Relaxed surfaces of CdOHCl (P63mc)

Miller indices refer to the conventional cell with roughly a = 3.7 Å, c = 10.1 Å. A slab's termination, or an adsorbate's site, needn't be the most stable one. Unless it was free, the lattice is the bulk crystal's, which may come from another functional.

A (10-10) slab (8 Cd, 8 Cl, 8 H and 8 O atoms), relaxed in r2SCAN+rVV10:
32
Lattice="3.6742 0 0 0 10.0736 0 0 0 27.1076" pbc="T T F"
H 0 1.83 7.219
O 0 0.904 7.486
Cl 1.837 3.983 7.85
Cd 1.837 0.205 8.325
Cl 0 8.34 9.13
Cd 0 5.015 9.322
O 1.837 5.807 10.409
H 1.837 6.775 10.427
O 1.837 0.686 10.536
H 1.837 1.643 10.683
Cl 0 3.283 11.364
Cd 0 9.824 11.416
Cd 1.837 4.98 12.5
Cl 1.837 8.195 12.542
O 0 0.637 13.513
H 0 1.605 13.461
O 0 5.674 13.595
H 0 6.641 13.646
Cl 1.837 3.158 14.566
Cd 1.837 10.017 14.607
Cd 0 4.787 15.692
Cl 0 8.319 15.744
H 1.837 6.68 16.424
O 1.837 5.722 16.571
O 1.837 0.77 16.699
H 1.837 1.738 16.681
Cd 0 10.052 17.786
Cl 0 3.303 17.978
Cd 1.837 5.242 18.783
Cl 1.837 9.02 19.257
O 0 5.941 19.622
H 0 6.867 19.889

A (10-10) slab (12 Cd, 12 Cl, 12 H and 12 O atoms), relaxed in r2SCAN+rVV10 with the first 12 atoms held:
48
Lattice="3.6742 0 0 0 10.0736 0 0 0 33.4715" pbc="T T F"
Cd 1.837 0 14.614
Cl 1.837 3.333 14.614
Cd 0 5.037 15.675
Cl 0 8.37 15.675
O 1.837 0.779 16.736
H 1.837 1.748 16.736
O 1.837 5.816 16.736
H 1.837 6.785 16.736
Cd 0 0 17.796
Cl 0 3.333 17.796
Cd 1.837 5.037 18.857
Cl 1.837 8.37 18.857
H 0 1.932 7.234
O 0 1.002 7.484
Cl 1.837 4.105 7.863
Cd 1.837 0.289 8.315
Cl 0 8.446 9.133
Cd 0 5.153 9.325
O 1.837 5.919 10.426
O 1.837 0.817 10.523
H 1.837 6.886 10.468
H 1.837 1.778 10.641
Cl 0 3.384 11.362
Cd 0 9.991 11.424
Cd 1.837 5.052 12.501
Cl 1.837 8.335 12.503
H 0 1.727 13.534
O 0 0.758 13.55
O 0 5.814 13.566
H 0 6.782 13.573
O 0 0.777 19.906
H 0 1.746 19.899
O 0 5.795 19.921
H 0 6.763 19.937
Cd 1.837 0.015 20.971
Cl 1.837 3.298 20.968
Cd 0 4.954 22.047
Cl 0 8.421 22.109
H 1.837 6.815 22.83
O 1.837 5.854 22.949
O 1.837 0.882 23.046
H 1.837 1.85 23.004
Cd 0 0.117 24.147
Cl 0 3.41 24.339
Cd 1.837 5.326 25.156
Cl 1.837 9.142 25.609
O 0 6.038 25.988
H 0 6.969 26.238
